Relaxed surfaces of Ca2Sb (I4/mmm)

Miller indices refer to the conventional cell with roughly a = 4.8 Å, c = 16.6 Å. A slab's termination, or an adsorbate's site, needn't be the most stable one. Unless it was free, the lattice is the bulk crystal's, which may come from another functional.

A (001) slab (8 Ca and 4 Sb atoms), relaxed in r2SCAN:
12
Lattice="4.7668 0 0 0 4.7668 0 0 0 29.2127" pbc="T T F"
Ca 0 0 7.623
Sb 2.383 2.383 8.113
Ca 2.383 0 10.418
Ca 0 2.383 10.418
Sb 2.383 2.383 12.695
Ca 0 0 13.355
Ca 2.383 2.383 15.857
Sb 0 0 16.518
Ca 2.383 0 18.794
Ca 0 2.383 18.794
Sb 0 0 21.1
Ca 2.383 2.383 21.59

A (110) slab (20 Ca and 10 Sb atoms), relaxed in r2SCAN:
30
Lattice="6.7413 0 0 -3.3707 8.3468 0 0 0 31.8733" pbc="T T F"
Ca 1.093 0 7.637
Sb 0.055 2.342 9.3
Sb 3.426 6.004 9.3
Ca 3.384 2.924 9.407
Ca 0.013 5.423 9.407
Ca 5.109 0 10.621
Ca 1.686 0 10.951
Sb 3.419 2.242 12.572
Ca 0.024 2.91 12.586
Ca 3.395 5.437 12.586
Sb 0.049 6.105 12.572
Ca 5.116 0 14.198
Ca 1.744 0 14.279
Sb 0.056 2.268 15.937
Ca 3.449 2.914 15.937
Ca 0.078 5.433 15.937
Sb 3.427 6.079 15.937
Ca 1.744 0 17.594
Ca 5.116 0 17.675
Sb 3.419 2.242 19.301
Ca 0.024 2.91 19.287
Ca 3.395 5.437 19.287
Sb 0.049 6.105 19.301
Ca 1.686 0 20.922
Ca 5.109 0 21.252
Ca 3.384 2.924 22.466
Ca 0.013 5.423 22.466
Sb 0.055 2.342 22.573
Sb 3.426 6.004 22.573
Ca 1.093 0 24.236

A (101) slab (24 Ca and 12 Sb atoms), relaxed in r2SCAN:
36
Lattice="4.7668 0 0 0 17.3609 0 0 0 28.7709" pbc="T T F"
Ca 0 0.443 7.288
Ca 2.383 3.374 8.674
Ca 0 12.264 8.893
Sb 2.383 6.342 9.337
Sb 0 15.211 9.286
Ca 0 8.373 9.416
Ca 2.383 17.242 9.742
Sb 2.383 10.815 10.237
Sb 0 2.101 10.373
Ca 0 5.199 11.31
Ca 2.383 13.936 11.405
Ca 2.383 8.012 11.974
Ca 0 16.714 12.116
Ca 2.383 2.129 12.912
Ca 0 10.783 12.853
Sb 2.383 5.18 13.792
Sb 0 13.839 13.82
Ca 0 7.363 14.339
Ca 2.383 16.061 14.432
Sb 0 0.882 14.979
Sb 2.383 9.585 14.951
Ca 0 3.934 15.859
Ca 2.383 12.641 15.918
Ca 2.383 6.709 16.655
Ca 0 15.412 16.797
Ca 0 9.487 17.366
Ca 2.383 0.864 17.461
Sb 2.383 3.962 18.398
Sb 0 12.608 18.534
Ca 0 6.182 19.029
Ca 2.383 15.051 19.355
Sb 0 17.082 19.434
Sb 2.383 8.213 19.485
Ca 2.383 11.16 19.878
Ca 0 2.689 20.097
Ca 2.383 5.62 21.483

A (112) slab (20 Ca and 10 Sb atoms), relaxed in r2SCAN:
30
Lattice="6.7413 0 0 0 9.0017 0 0 0 28.9528" pbc="T T F"
Sb 0 1.994 7.665
Ca 3.371 2.678 7.965
Ca 1.693 8.406 8.121
Ca 5.049 8.406 8.121
Ca 0 4.829 8.894
Sb 3.371 5.657 8.901
Sb 3.371 0.792 10.626
Ca 0 1.417 10.893
Ca 1.7 7.09 11.317
Ca 5.042 7.09 11.317
Ca 3.371 3.755 11.853
Sb 0 4.366 12.104
Sb 0 8.57 13.734
Ca 3.371 0.182 14
Ca 1.685 5.846 14.476
Ca 5.056 5.846 14.476
Ca 0 2.509 14.952
Sb 3.371 3.123 15.219
Sb 3.371 7.327 16.849
Ca 0 7.938 17.099
Ca 1.671 4.603 17.636
Ca 5.07 4.603 17.636
Ca 3.371 1.274 18.06
Sb 0 1.899 18.327
Sb 0 6.036 20.052
Ca 3.371 6.863 20.058
Ca 1.678 3.287 20.832
Ca 5.063 3.287 20.832
Ca 0 0.013 20.987
Sb 3.371 0.697 21.288
